Relaxed structures from a DFT study of B on Se's site in free-standing monolayer 1T-PtSe2

They can include metastable forms and reference structures, such as a clean host or a free molecule. Learned potentials proposed many of the starting structures, and made any amorphous part.

A slab (BPt25Se49, charge +2, net moment 1 μB), relaxed in rev-vdW-DF2:
75
Lattice="18.5935 0 0 -9.2967 16.1024 0 0 0 19" pbc="T T F"
Se 16.655 1.03 8.075
Se 1.868 1.066 8.105
Se -0.003 4.307 8.104
Se 3.86 4.376 8.108
Se 5.579 1.07 8.221
Se 12.986 1.061 8.216
Se 7.465 4.297 8.24
Se 14.842 4.304 8.19
Se -1.853 7.504 8.238
Se 1.858 7.519 8.219
Se 5.597 7.539 8.239
Se 5.552 13.937 8.217
Se 9.288 13.919 8.19
Se -5.585 13.966 8.239
Se 9.29 1.066 8.26
Se 11.167 4.296 8.256
Se 9.32 7.527 8.26
Se 13.036 7.522 8.275
Se -3.715 10.737 8.277
Se -0.008 10.732 8.265
Se 3.71 10.734 8.26
Se 7.445 10.743 8.256
Se 11.174 10.746 8.275
Se 1.841 13.945 8.263
Se -1.867 13.95 8.265
Pt 3.695 0.024 9.534
Pt -0.051 0.11 9.486
Pt -1.787 3.122 9.489
Pt 1.831 3.205 9.473
Pt 5.57 3.233 9.535
Pt 0.011 6.411 9.532
Pt 3.727 6.431 9.533
Pt 5.563 16.095 9.513
Pt 7.423 0.001 9.58
Pt 9.305 3.216 9.585
Pt 13.043 3.208 9.552
Pt -3.691 6.391 9.567
Pt 7.447 6.447 9.567
Pt 11.175 6.44 9.59
Pt -1.859 9.645 9.588
Pt -5.568 9.666 9.61
Pt 1.854 9.651 9.579
Pt 5.579 9.672 9.585
Pt 9.306 9.677 9.59
Pt -3.733 12.89 9.588
Pt -0.012 12.876 9.596
Pt 3.709 12.879 9.581
Pt 7.44 12.911 9.553
Pt 11.127 12.929 9.567
Pt 1.85 16.096 9.581
B 0.1 2.206 9.795
Se 3.659 2.177 10.846
Se 1.858 5.303 10.844
Se 11.185 2.149 10.896
Se 14.961 2.123 10.858
Se 7.416 2.158 10.892
Se -1.798 5.254 10.866
Se 13.042 5.338 10.909
Se 5.576 5.367 10.88
Se 9.303 5.372 10.907
Se -3.707 8.543 10.91
Se 0.004 8.537 10.891
Se 3.718 8.565 10.891
Se 7.445 8.591 10.906
Se 11.157 8.587 10.925
Se -5.611 11.839 10.91
Se -1.878 11.798 10.916
Se 1.856 11.796 10.914
Se 5.593 11.833 10.897
Se 9.284 11.844 10.909
Se -0.013 15.033 10.914
Se 3.732 15.038 10.894
Se -7.508 15.136 10.864
Se -3.762 15.057 10.892
Se 7.458 15.115 10.857

A slab (BPt64Se127, charge +2, net moment 1 μB), relaxed in r2SCAN+rVV10:
192
Lattice="29.4756 0 0 -14.7378 25.5266 0 0 0 19" pbc="T T F"
Se 1.862 1.047 8.061
Se 27.586 1.034 8.052
Se -0.003 4.279 8.059
Se 3.796 4.319 8.083
Se 25.715 4.291 8.117
Se 14.731 23.315 8.121
Se 5.537 1.06 8.181
Se 23.928 1.055 8.184
Se 22.111 4.246 8.241
Se 7.378 4.252 8.23
Se -1.843 7.449 8.189
Se 23.96 7.439 8.245
Se 1.845 7.456 8.181
Se 5.529 7.455 8.231
Se 0 10.644 8.241
Se 12.89 20.216 8.246
Se 16.579 20.221 8.248
Se -11.051 23.396 8.191
Se -7.363 23.395 8.241
Se 7.356 23.391 8.244
Se 11.035 23.384 8.186
Se 9.216 1.06 8.253
Se 12.898 1.059 8.283
Se 16.581 1.058 8.284
Se 20.26 1.057 8.257
Se 14.742 4.249 8.291
Se 18.431 4.247 8.281
Se 11.054 4.25 8.276
Se 9.214 7.447 8.269
Se 12.9 7.444 8.294
Se 16.588 7.442 8.297
Se 20.275 7.439 8.279
Se -3.682 10.637 8.26
Se 3.685 10.643 8.255
Se 7.365 10.639 8.279
Se 11.054 10.641 8.295
Se 14.742 10.64 8.303
Se 18.43 10.636 8.299
Se 22.117 10.631 8.284
Se -5.524 13.828 8.288
Se -1.842 13.829 8.28
Se 1.842 13.832 8.28
Se 5.524 13.832 8.286
Se 9.208 13.834 8.295
Se 12.896 13.837 8.301
Se 16.583 13.835 8.301
Se 20.269 13.83 8.296
Se -7.367 17.02 8.288
Se -3.684 17.018 8.292
Se -0.001 17.019 8.293
Se 3.683 17.02 8.293
Se 7.365 17.021 8.288
Se 11.051 17.03 8.286
Se 14.737 17.031 8.283
Se 18.422 17.03 8.287
Se -9.21 20.211 8.261
Se -5.525 20.207 8.28
Se -1.842 20.207 8.292
Se 1.842 20.208 8.294
Se 5.522 20.207 8.283
Se 9.204 20.207 8.261
Se -3.681 23.396 8.278
Se 0.001 23.396 8.29
Se 3.681 23.395 8.281
Pt -0.018 0.094 9.441
Pt -1.769 3.128 9.437
Pt 1.776 3.152 9.434
Pt 3.669 0.015 9.48
Pt 25.794 0.002 9.476
Pt 5.499 3.192 9.506
Pt 23.984 3.179 9.52
Pt -3.656 6.341 9.524
Pt 0.005 6.361 9.478
Pt 3.672 6.356 9.507
Pt -12.917 22.381 9.527
Pt 12.903 22.373 9.524
Pt 7.356 0.004 9.552
Pt 11.048 0.001 9.599
Pt 14.739 0 9.614
Pt 18.428 -0.001 9.602
Pt 22.115 -0.002 9.558
Pt 9.197 3.187 9.581
Pt 12.892 3.188 9.61
Pt 16.587 3.186 9.612
Pt 20.285 3.181 9.588
Pt 7.357 6.374 9.563
Pt 11.048 6.378 9.604
Pt 14.741 6.378 9.62
Pt 18.436 6.373 9.611
Pt 22.13 6.364 9.577
Pt -5.509 9.554 9.59
Pt -1.835 9.556 9.556
Pt 1.839 9.56 9.553
Pt 5.517 9.562 9.583
Pt 9.206 9.569 9.606
Pt 12.896 9.573 9.622
Pt 16.586 9.571 9.624
Pt 20.277 9.563 9.612
Pt -7.363 12.758 9.614
Pt -3.681 12.755 9.602
Pt 0.001 12.755 9.594
Pt 3.682 12.758 9.601
Pt 7.365 12.762 9.613
Pt 11.052 12.768 9.623
Pt 14.739 12.77 9.626
Pt 18.426 12.766 9.623
Pt -9.213 15.962 9.615
Pt -5.528 15.954 9.616
Pt -1.842 15.951 9.614
Pt 1.843 15.952 9.616
Pt 5.527 15.955 9.618
Pt 9.211 15.963 9.617
Pt 12.895 15.971 9.616
Pt 16.578 15.97 9.615
Pt -3.687 19.147 9.614
Pt 0.001 19.146 9.619
Pt 3.687 19.147 9.618
Pt -11.061 19.17 9.593
Pt -7.374 19.152 9.603
Pt 7.371 19.151 9.606
Pt 11.055 19.168 9.593
Pt 14.734 19.175 9.582
Pt -5.534 22.34 9.593
Pt -1.844 22.337 9.614
Pt 1.845 22.337 9.617
Pt 5.53 22.338 9.599
Pt 9.213 22.344 9.561
Pt -9.222 22.351 9.558
B 0.033 2.145 9.803
Se 3.599 2.139 10.8
Se 25.888 2.117 10.81
Se -1.784 5.222 10.809
Se 1.809 5.238 10.8
Se -12.948 24.562 10.813
Se 12.933 24.554 10.813
Se 7.318 2.131 10.875
Se 11.033 2.131 10.922
Se 14.738 2.132 10.938
Se 18.444 2.129 10.925
Se 22.16 2.123 10.884
Se 5.492 5.298 10.86
Se 9.186 5.314 10.909
Se 12.888 5.318 10.936
Se 16.591 5.315 10.939
Se 20.295 5.306 10.919
Se 23.996 5.284 10.878
Se -3.654 8.454 10.882
Se 0.005 8.451 10.853
Se 3.662 8.462 10.876
Se 7.353 8.489 10.91
Se 11.046 8.504 10.935
Se 14.74 8.507 10.946
Se 18.435 8.5 10.94
Se 22.13 8.482 10.918
Se -5.517 11.676 10.925
Se -1.836 11.666 10.909
Se 1.839 11.668 10.909
Se 5.52 11.68 10.924
Se 9.207 11.692 10.938
Se 12.895 11.702 10.947
Se 16.583 11.701 10.948
Se 20.271 11.69 10.94
Se -7.373 14.888 10.939
Se -3.684 14.879 10.937
Se 0.001 14.875 10.935
Se 3.686 14.879 10.939
Se 7.373 14.888 10.942
Se 11.057 14.901 10.943
Se 14.737 14.906 10.943
Se 18.417 14.901 10.941
Se -9.226 18.101 10.927
Se -5.537 18.087 10.937
Se -1.845 18.08 10.944
Se 1.846 18.08 10.947
Se 5.536 18.085 10.942
Se 9.223 18.099 10.93
Se 12.901 18.114 10.924
Se 16.569 18.115 10.922
Se -11.084 21.327 10.885
Se -7.394 21.295 10.91
Se -3.697 21.281 10.934
Se 0 21.277 10.946
Se 3.696 21.279 10.94
Se 7.389 21.29 10.917
Se 11.075 21.321 10.888
Se 14.732 21.331 10.882
Se -9.257 24.497 10.854
Se -5.555 24.476 10.907
Se -1.851 24.47 10.936
Se 1.85 24.47 10.939
Se 5.551 24.473 10.914
Se 9.25 24.487 10.861

A slab (BPt25Se49, charge +1, net moment 2 μB), relaxed in rev-vdW-DF2:
75
Lattice="18.5935 0 0 -9.2967 16.1024 0 0 0 19" pbc="T T F"
Se 1.893 1.054 8.083
Se 16.702 1.054 8.082
Se 0.001 4.333 8.082
Se 3.812 4.348 8.138
Se 14.78 4.349 8.138
Se 9.297 13.845 8.137
Se 5.589 1.073 8.214
Se 13.005 1.074 8.213
Se -1.865 7.524 8.213
Se 1.865 7.524 8.212
Se 0 10.739 8.248
Se -5.572 13.946 8.214
Se 5.573 13.946 8.213
Se -1.856 13.954 8.248
Se 1.857 13.954 8.248
Se 9.297 1.076 8.258
Se 7.447 4.292 8.262
Se 11.146 4.292 8.262
Se 5.582 7.524 8.261
Se 9.297 7.514 8.271
Se 13.012 7.524 8.262
Se -3.721 10.734 8.258
Se 3.721 10.734 8.258
Se 7.431 10.727 8.261
Se 11.163 10.727 8.261
Pt 3.708 0.006 9.506
Pt 14.886 0.006 9.504
Pt 0.001 0.097 9.459
Pt -1.774 3.172 9.459
Pt 1.775 3.172 9.46
Pt 5.551 3.221 9.545
Pt 13.042 3.221 9.544
Pt -3.706 6.418 9.544
Pt 0 6.43 9.504
Pt 3.706 6.418 9.544
Pt -7.451 12.904 9.544
Pt 7.452 12.904 9.544
Pt 7.432 0.002 9.568
Pt 11.162 0.002 9.568
Pt 9.297 3.216 9.595
Pt 7.432 6.438 9.589
Pt 11.161 6.438 9.59
Pt -5.574 9.664 9.595
Pt -1.858 9.656 9.568
Pt 1.858 9.656 9.568
Pt 5.574 9.664 9.594
Pt 9.297 9.667 9.589
Pt -3.723 12.886 9.568
Pt 0 12.882 9.578
Pt 3.723 12.886 9.568
B 0 2.147 9.831
Se 14.968 2.15 10.827
Se 3.626 2.15 10.828
Se -1.815 5.286 10.826
Se 1.816 5.287 10.827
Se -7.486 15.107 10.828
Se 7.486 15.107 10.827
Se 7.404 2.148 10.898
Se 11.189 2.148 10.897
Se 5.553 5.354 10.892
Se 9.296 5.367 10.918
Se 13.04 5.354 10.892
Se -3.703 8.56 10.897
Se 0 8.551 10.873
Se 3.703 8.559 10.897
Se 7.437 8.588 10.918
Se 11.156 8.588 10.918
Se -5.595 11.837 10.897
Se -1.865 11.805 10.898
Se 1.865 11.805 10.898
Se 5.595 11.837 10.897
Se 9.297 11.836 10.892
Se -3.751 15.048 10.875
Se 0 15.036 10.898
Se 3.752 15.048 10.873

A slab (BPt64Se127, charge +1, net moment 2 μB), relaxed in r2SCAN+rVV10:
192
Lattice="29.4756 0 0 -14.7378 25.5266 0 0 0 19" pbc="T T F"
Se 1.873 1.046 8.047
Se 27.602 1.046 8.047
Se 0 4.29 8.047
Se 3.778 4.309 8.093
Se 25.697 4.309 8.093
Se 14.738 23.29 8.093
Se 5.541 1.06 8.179
Se 23.934 1.06 8.179
Se 7.373 4.25 8.238
Se 22.103 4.25 8.239
Se -1.847 7.46 8.179
Se 1.847 7.46 8.179
Se 5.525 7.451 8.238
Se 23.951 7.451 8.239
Se 0 10.648 8.241
Se 12.89 20.207 8.239
Se 16.586 20.207 8.239
Se -11.043 23.388 8.179
Se -7.358 23.393 8.241
Se 7.358 23.393 8.241
Se 11.043 23.388 8.179
Se 9.218 1.062 8.259
Se 12.897 1.061 8.292
Se 16.578 1.061 8.292
Se 20.258 1.062 8.259
Se 11.051 4.25 8.283
Se 14.738 4.251 8.296
Se 18.425 4.25 8.284
Se 9.208 7.444 8.275
Se 12.894 7.442 8.296
Se 16.582 7.442 8.296
Se 20.267 7.444 8.276
Se -3.686 10.643 8.259
Se 3.686 10.643 8.259
Se 7.364 10.636 8.283
Se 11.05 10.636 8.296
Se 14.738 10.636 8.299
Se 18.425 10.636 8.296
Se 22.112 10.636 8.283
Se -5.525 13.83 8.292
Se -1.843 13.833 8.286
Se 1.843 13.833 8.286
Se 5.525 13.83 8.292
Se 9.208 13.829 8.296
Se 12.894 13.83 8.296
Se 16.582 13.83 8.296
Se 20.268 13.829 8.296
Se -7.366 17.017 8.292
Se -3.683 17.019 8.301
Se 0 17.02 8.304
Se 3.683 17.019 8.301
Se 7.366 17.017 8.292
Se 11.051 17.022 8.284
Se 14.738 17.021 8.276
Se 18.424 17.022 8.284
Se -9.206 20.203 8.259
Se -5.522 20.205 8.286
Se -1.841 20.208 8.304
Se 1.841 20.208 8.304
Se 5.522 20.205 8.287
Se 9.206 20.203 8.259
Se -3.679 23.397 8.286
Se 0 23.398 8.301
Se 3.679 23.397 8.287
Pt 0 0.093 9.423
Pt -1.761 3.144 9.423
Pt 1.761 3.144 9.423
Pt 3.672 0.007 9.467
Pt 25.803 0.007 9.467
Pt 5.492 3.188 9.51
Pt 23.983 3.188 9.51
Pt -3.664 6.353 9.51
Pt 0 6.368 9.467
Pt 3.664 6.353 9.51
Pt -12.91 22.367 9.51
Pt 12.91 22.367 9.51
Pt 7.357 0.002 9.553
Pt 11.047 0.001 9.606
Pt 14.738 0.001 9.622
Pt 18.428 0.001 9.606
Pt 22.119 0.002 9.553
Pt 9.194 3.187 9.588
Pt 12.891 3.189 9.616
Pt 16.585 3.189 9.616
Pt 20.282 3.187 9.589
Pt 7.352 6.372 9.572
Pt 11.045 6.378 9.61
Pt 14.738 6.379 9.62
Pt 18.431 6.378 9.61
Pt 22.124 6.372 9.573
Pt -5.515 9.56 9.588
Pt -1.838 9.561 9.553
Pt 1.838 9.561 9.553
Pt 5.515 9.56 9.588
Pt 9.203 9.567 9.609
Pt 12.893 9.571 9.621
Pt 16.583 9.571 9.621
Pt 20.272 9.567 9.61
Pt -7.365 12.76 9.616
Pt -3.682 12.758 9.606
Pt 0 12.757 9.598
Pt 3.682 12.758 9.606
Pt 7.365 12.76 9.616
Pt 11.051 12.764 9.62
Pt 14.738 12.766 9.621
Pt 18.424 12.764 9.62
Pt -9.212 15.959 9.616
Pt -5.527 15.954 9.622
Pt -1.842 15.952 9.624
Pt 1.842 15.952 9.624
Pt 5.527 15.954 9.622
Pt 9.212 15.959 9.616
Pt 12.896 15.964 9.61
Pt 16.579 15.964 9.61
Pt -7.373 19.15 9.606
Pt -3.687 19.146 9.624
Pt 0 19.145 9.631
Pt 3.687 19.146 9.624
Pt 7.373 19.15 9.606
Pt -11.058 19.162 9.588
Pt 11.058 19.162 9.588
Pt 14.738 19.164 9.573
Pt -9.219 22.345 9.553
Pt -5.532 22.339 9.598
Pt -1.844 22.337 9.624
Pt 1.844 22.337 9.624
Pt 5.532 22.339 9.599
Pt 9.219 22.345 9.553
B 0 2.127 9.808
Se 3.586 2.128 10.792
Se 25.889 2.128 10.792
Se -1.793 5.233 10.792
Se 1.793 5.233 10.792
Se 0 8.454 10.849
Se -12.945 24.548 10.792
Se -9.259 24.49 10.849
Se 9.259 24.49 10.849
Se 12.945 24.548 10.792
Se 7.314 2.128 10.877
Se 11.032 2.131 10.928
Se 14.738 2.132 10.942
Se 18.443 2.131 10.928
Se 22.162 2.128 10.878
Se 5.484 5.293 10.864
Se 9.184 5.313 10.915
Se 12.887 5.318 10.939
Se 16.589 5.318 10.94
Se 20.292 5.313 10.916
Se 23.992 5.293 10.864
Se -3.657 8.461 10.878
Se 3.657 8.461 10.877
Se 7.35 8.488 10.915
Se 11.044 8.503 10.937
Se 14.738 8.508 10.945
Se 18.432 8.503 10.938
Se 22.125 8.488 10.915
Se -5.519 11.68 10.928
Se -1.838 11.668 10.911
Se 1.838 11.668 10.911
Se 5.519 11.679 10.927
Se 9.207 11.692 10.939
Se 12.895 11.7 10.944
Se 16.581 11.7 10.945
Se 20.269 11.692 10.94
Se -7.373 14.888 10.942
Se -3.686 14.879 10.943
Se 0 14.874 10.942
Se 3.686 14.879 10.943
Se 7.373 14.888 10.942
Se 11.058 14.898 10.939
Se 14.738 14.901 10.938
Se 18.418 14.898 10.94
Se -9.225 18.098 10.928
Se -5.537 18.086 10.943
Se 5.537 18.086 10.943
Se 9.225 18.098 10.928
Se 12.905 18.107 10.916
Se 16.571 18.108 10.916
Se -11.081 21.32 10.878
Se -7.394 21.292 10.911
Se -3.698 21.28 10.942
Se 3.698 21.28 10.942
Se 7.394 21.292 10.911
Se 11.081 21.32 10.878
Se 14.738 21.321 10.865
Se -5.557 24.475 10.911
Se -1.852 24.47 10.943
Se 1.852 24.47 10.943
Se 5.557 24.475 10.911
Se -1.846 18.079 10.953
Se 1.846 18.079 10.953
Se 0 21.277 10.953

A slab (BPt25Se49, net moment 1 μB), relaxed in rev-vdW-DF2:
75
Lattice="18.5935 0 0 -9.2967 16.1024 0 0 0 19" pbc="T T F"
Se 1.876 1.07 8.064
Se 16.685 1.07 8.066
Se 14.788 4.346 8.149
Se -0.015 4.352 8.065
Se 3.834 4.368 8.127
Se 9.291 13.807 8.118
Se 5.586 1.086 8.213
Se 12.998 1.081 8.213
Se -1.874 7.533 8.209
Se 1.874 7.535 8.207
Se -0.004 10.744 8.238
Se -5.584 13.944 8.211
Se 5.572 13.937 8.208
Se -1.864 13.961 8.239
Se 1.853 13.959 8.239
Se 9.294 1.083 8.265
Se 7.455 4.289 8.281
Se 11.149 4.291 8.28
Se 5.587 7.518 8.274
Se 9.301 7.509 8.292
Se 13.013 7.518 8.276
Se -3.728 10.734 8.26
Se 3.727 10.732 8.257
Se 7.435 10.721 8.273
Se 11.167 10.719 8.277
Pt -0.019 0.094 9.415
Pt -1.756 3.172 9.448
Pt 1.754 3.192 9.426
Pt 3.694 0.014 9.489
Pt 14.882 0.004 9.49
Pt 0.001 6.442 9.488
Pt 3.708 6.432 9.549
Pt 7.44 12.892 9.549
Pt 7.424 0.006 9.565
Pt 11.16 0.003 9.567
Pt 5.55 3.224 9.554
Pt 9.301 3.215 9.611
Pt 13.05 3.218 9.555
Pt -3.699 6.418 9.552
Pt 7.436 6.435 9.605
Pt 11.166 6.434 9.609
Pt -5.571 9.658 9.605
Pt -1.86 9.662 9.564
Pt 1.857 9.663 9.561
Pt 5.576 9.66 9.598
Pt 9.3 9.662 9.602
Pt -3.729 12.891 9.563
Pt -0.005 12.887 9.568
Pt 3.719 12.886 9.562
Pt 11.143 12.898 9.55
B 0.057 2.095 9.862
Se 14.985 2.141 10.817
Se 3.612 2.163 10.799
Se -1.797 5.285 10.817
Se 1.814 5.296 10.801
Se -7.503 15.104 10.792
Se 7.485 15.099 10.794
Se 7.405 2.141 10.909
Se 11.198 2.14 10.909
Se 13.052 5.349 10.904
Se 5.548 5.357 10.896
Se 9.301 5.363 10.936
Se -3.69 8.559 10.906
Se 0.001 8.56 10.867
Se 3.692 8.571 10.905
Se 7.434 8.589 10.928
Se 11.163 8.586 10.933
Se -5.585 11.835 10.906
Se -1.866 11.813 10.892
Se 1.857 11.812 10.891
Se 5.579 11.836 10.905
Se 9.293 11.836 10.89
Se -0.005 15.036 10.893
Se 3.751 15.045 10.866
Se -3.765 15.055 10.861

A slab (BPt64Se127, net moment 1 μB), relaxed in r2SCAN+rVV10:
192
Lattice="29.4756 0 0 -14.7378 25.5266 0 0 0 19" pbc="T T F"
Se 1.851 1.062 8.036
Se 27.588 1.058 8.032
Se -0.015 4.312 8.026
Se 3.793 4.328 8.086
Se 25.713 4.302 8.105
Se 14.73 23.256 8.078
Se 5.534 1.074 8.182
Se 23.93 1.064 8.176
Se -1.853 7.47 8.17
Se 1.859 7.477 8.168
Se 5.54 7.466 8.246
Se 23.948 7.451 8.249
Se -0.001 10.655 8.232
Se 12.883 20.183 8.245
Se -11.057 23.385 8.18
Se -7.368 23.399 8.237
Se 7.356 23.394 8.234
Se 11.039 23.372 8.172
Se 9.215 1.071 8.267
Se 12.895 1.068 8.3
Se 16.577 1.067 8.299
Se 20.256 1.067 8.263
Se 7.381 4.256 8.254
Se 11.056 4.255 8.302
Se 14.74 4.255 8.316
Se 18.426 4.253 8.303
Se 22.105 4.252 8.253
Se 9.22 7.448 8.294
Se 12.901 7.443 8.321
Se 16.585 7.442 8.323
Se 20.268 7.443 8.299
Se -3.692 10.646 8.259
Se 7.377 10.641 8.292
Se 11.06 10.634 8.316
Se 14.743 10.631 8.327
Se 18.426 10.631 8.322
Se 22.108 10.634 8.299
Se 3.696 10.652 8.256
Se -5.532 13.83 8.295
Se -1.848 13.836 8.276
Se 1.843 13.837 8.275
Se 5.532 13.831 8.29
Se 9.216 13.823 8.305
Se 12.899 13.819 8.315
Se 16.583 13.819 8.319
Se 20.265 13.823 8.312
Se -7.372 17.015 8.298
Se -3.69 17.021 8.292
Se -0.004 17.023 8.288
Se 3.684 17.02 8.289
Se 7.369 17.012 8.291
Se 11.053 17.006 8.292
Se 14.739 17.004 8.291
Se 18.423 17.01 8.299
Se -9.214 20.199 8.265
Se -5.53 20.208 8.279
Se -1.846 20.213 8.289
Se 1.838 20.212 8.288
Se 5.521 20.205 8.276
Se 9.206 20.192 8.257
Se 16.587 20.19 8.251
Se -3.685 23.404 8.28
Se -0.004 23.405 8.293
Se 3.677 23.402 8.278
Pt -0.023 0.085 9.383
Pt -1.741 3.144 9.406
Pt 1.741 3.17 9.388
Pt 0.005 6.383 9.446
Pt 3.654 0.015 9.454
Pt 22.121 0 9.55
Pt 25.802 -0.001 9.45
Pt 5.49 3.196 9.518
Pt 23.994 3.185 9.514
Pt -3.658 6.354 9.51
Pt 3.674 6.377 9.508
Pt -1.837 9.567 9.547
Pt 1.842 9.573 9.545
Pt 9.215 22.338 9.546
Pt 12.897 22.343 9.509
Pt 16.562 22.355 9.515
Pt 7.346 0.008 9.552
Pt 11.042 0.004 9.608
Pt 14.736 0.002 9.624
Pt 18.428 0.001 9.606
Pt 9.196 3.191 9.602
Pt 12.892 3.19 9.632
Pt 16.587 3.189 9.632
Pt 20.286 3.185 9.601
Pt 7.358 6.379 9.586
Pt 11.049 6.379 9.632
Pt 14.741 6.378 9.647
Pt 18.435 6.375 9.635
Pt 22.129 6.37 9.591
Pt -5.512 9.56 9.597
Pt 5.522 9.571 9.592
Pt 9.208 9.57 9.627
Pt 12.897 9.569 9.647
Pt 16.586 9.568 9.65
Pt 20.276 9.565 9.633
Pt -7.364 12.759 9.629
Pt -3.682 12.761 9.604
Pt -0.001 12.763 9.588
Pt 3.683 12.765 9.6
Pt 7.367 12.763 9.623
Pt 11.053 12.762 9.639
Pt 14.74 12.761 9.646
Pt 18.427 12.761 9.644
Pt -9.212 15.956 9.63
Pt -5.529 15.956 9.621
Pt -1.845 15.956 9.612
Pt 1.84 15.957 9.61
Pt 5.525 15.956 9.617
Pt 9.21 15.955 9.623
Pt 12.896 15.955 9.626
Pt 16.58 15.956 9.629
Pt -0.004 19.149 9.614
Pt 3.683 19.148 9.611
Pt 7.368 19.147 9.601
Pt 11.053 19.147 9.593
Pt -11.059 19.153 9.599
Pt -7.376 19.152 9.606
Pt -3.691 19.15 9.613
Pt 14.735 19.151 9.583
Pt -9.228 22.349 9.55
Pt -5.54 22.344 9.591
Pt -1.849 22.341 9.613
Pt 1.841 22.339 9.613
Pt 5.53 22.339 9.589
B 0.07 2.067 9.84
Se 3.574 2.144 10.764
Se 25.906 2.116 10.778
Se -1.775 5.236 10.776
Se 1.801 5.253 10.76
Se 0.005 8.467 10.839
Se -12.963 24.536 10.76
Se -9.274 24.497 10.838
Se 9.258 24.481 10.84
Se 12.94 24.524 10.757
Se 7.314 2.127 10.887
Se 11.035 2.125 10.942
Se 18.446 2.124 10.939
Se 22.17 2.122 10.881
Se 5.483 5.306 10.861
Se 9.185 5.314 10.932
Se 20.298 5.307 10.935
Se 24.004 5.29 10.87
Se -3.649 8.463 10.877
Se 3.658 8.485 10.88
Se 7.35 8.498 10.928
Se 22.134 8.488 10.933
Se -5.511 11.683 10.935
Se -1.834 11.676 10.905
Se 1.836 11.681 10.904
Se 5.515 11.694 10.933
Se -3.682 14.885 10.938
Se -0.002 14.883 10.93
Se 3.679 14.888 10.936
Se 7.364 14.893 10.947
Se -9.215 18.095 10.941
Se -5.534 18.091 10.939
Se -1.847 18.084 10.939
Se 1.84 18.084 10.938
Se 5.527 18.089 10.936
Se 9.209 18.093 10.935
Se 12.896 18.099 10.926
Se 16.573 18.101 10.929
Se -11.076 21.313 10.886
Se -7.396 21.296 10.907
Se -3.701 21.283 10.931
Se -0.004 21.277 10.939
Se 3.693 21.28 10.93
Se 7.385 21.289 10.905
Se 11.062 21.304 10.882
Se 14.73 21.31 10.857
Se -5.563 24.475 10.908
Se -1.854 24.466 10.94
Se 1.85 24.465 10.94
Se 5.556 24.47 10.907
Se 14.74 2.126 10.955
Se 12.889 5.314 10.963
Se 16.593 5.312 10.963
Se 11.044 8.505 10.961
Se 14.741 8.505 10.974
Se 18.438 8.5 10.965
Se 9.203 11.697 10.955
Se 12.894 11.699 10.97
Se 16.585 11.698 10.972
Se 20.276 11.692 10.961
Se -7.365 14.889 10.952
Se 11.051 14.896 10.955
Se 14.737 14.898 10.959
Se 18.423 14.896 10.96

A slab (BPt25Se49, charge -1), relaxed in rev-vdW-DF2:
75
Lattice="18.5935 0 0 -9.2967 16.1024 0 0 0 19" pbc="T T F"
Se 1.893 1.052 8.049
Se -0.001 4.336 8.048
Se 16.7 1.053 8.051
Se 3.871 4.382 8.112
Se 14.722 4.381 8.112
Se 9.297 13.781 8.114
Se 5.601 1.086 8.212
Se 12.993 1.086 8.212
Se -1.883 7.529 8.21
Se 1.883 7.529 8.21
Se 0 10.737 8.235
Se -5.578 13.928 8.212
Se 5.577 13.929 8.213
Se -1.858 13.955 8.236
Se 1.859 13.955 8.236
Se 9.297 1.09 8.27
Se 7.452 4.297 8.296
Se 11.141 4.297 8.296
Se 5.589 7.526 8.295
Se 9.297 7.514 8.316
Se 13.005 7.526 8.295
Se -3.733 10.727 8.27
Se 3.733 10.727 8.27
Se 7.433 10.721 8.296
Se 11.161 10.72 8.296
Pt 0 0.111 9.404
Pt -1.762 3.166 9.401
Pt 1.762 3.166 9.399
Pt 3.708 0.006 9.478
Pt 14.886 0.006 9.478
Pt 0 6.43 9.475
Pt 7.432 0.002 9.566
Pt 11.162 0.002 9.566
Pt 5.56 3.218 9.561
Pt 9.297 3.218 9.621
Pt 13.034 3.218 9.562
Pt -3.707 6.427 9.561
Pt 3.707 6.427 9.56
Pt 7.433 6.438 9.625
Pt 11.16 6.438 9.625
Pt -5.576 9.663 9.621
Pt -1.858 9.656 9.565
Pt 1.858 9.656 9.565
Pt 5.576 9.663 9.621
Pt 9.297 9.666 9.626
Pt -7.444 12.899 9.562
Pt -3.723 12.886 9.566
Pt 0 12.882 9.565
Pt 3.723 12.886 9.566
Pt 7.444 12.899 9.562
B -0.001 2.146 9.854
Se 3.611 2.153 10.78
Se 14.982 2.153 10.781
Se -1.811 5.274 10.779
Se 1.811 5.273 10.778
Se -7.495 15.117 10.782
Se 7.495 15.118 10.783
Se 7.403 2.126 10.924
Se 11.19 2.126 10.924
Se 5.544 5.348 10.904
Se 13.05 5.348 10.905
Se 0 8.547 10.861
Se -3.683 8.569 10.923
Se 3.683 8.569 10.923
Se -5.577 11.848 10.925
Se -1.857 11.81 10.893
Se 1.857 11.81 10.893
Se 5.577 11.848 10.925
Se 9.297 11.847 10.906
Se -3.755 15.05 10.862
Se 0 15.027 10.893
Se 3.754 15.05 10.863
Se 9.297 5.359 10.952
Se 7.43 8.592 10.952
Se 11.164 8.592 10.952
